Relaxed surfaces of ZrBr2 (P63/mmc)

Miller indices refer to the conventional cell with roughly a = 3.5 Å, c = 13.3 Å. A slab's termination, or an adsorbate's site, needn't be the most stable one. Unless it was free, the lattice is the bulk crystal's, which may come from another functional.

A (0001) slab (4 Br and 2 Zr atoms), relaxed in r2SCAN+rVV10:
6
Lattice="3.5352 0 0 -1.7676 3.0616 0 0 0 25.5513" pbc="T T F"
Br 0 2.041 7.5
Zr 1.768 1.021 9.329
Br 0 2.041 11.159
Br 1.768 1.021 14.393
Zr 0 2.041 16.222
Br 1.768 1.021 18.051
